Relaxed crystal structures

Nb2C (P-3m1), relaxed in r2SCAN+D4:
{"group": "P-3m1", "cell": {"a": 3.129, "c": 4.973}, "sites": [["Nb", "2d", "1/3", "2/3", 0.2506], ["C", "1a", 0, 0, 0]]}

Ti2O (P-3m1), relaxed in r2SCAN+D4:
{"group": "P-3m1", "cell": {"a": 2.947, "c": 4.803}, "sites": [["Ti", "2d", "1/3", "2/3", 0.2688], ["O", "1a", 0, 0, 0]]}

Sc2C (P-3m1), relaxed in r2SCAN+D4:
{"group": "P-3m1", "cell": {"a": 3.329, "c": 5.585}, "sites": [["Sc", "2d", "1/3", "2/3", 0.2195], ["C", "1a", 0, 0, 0]]}
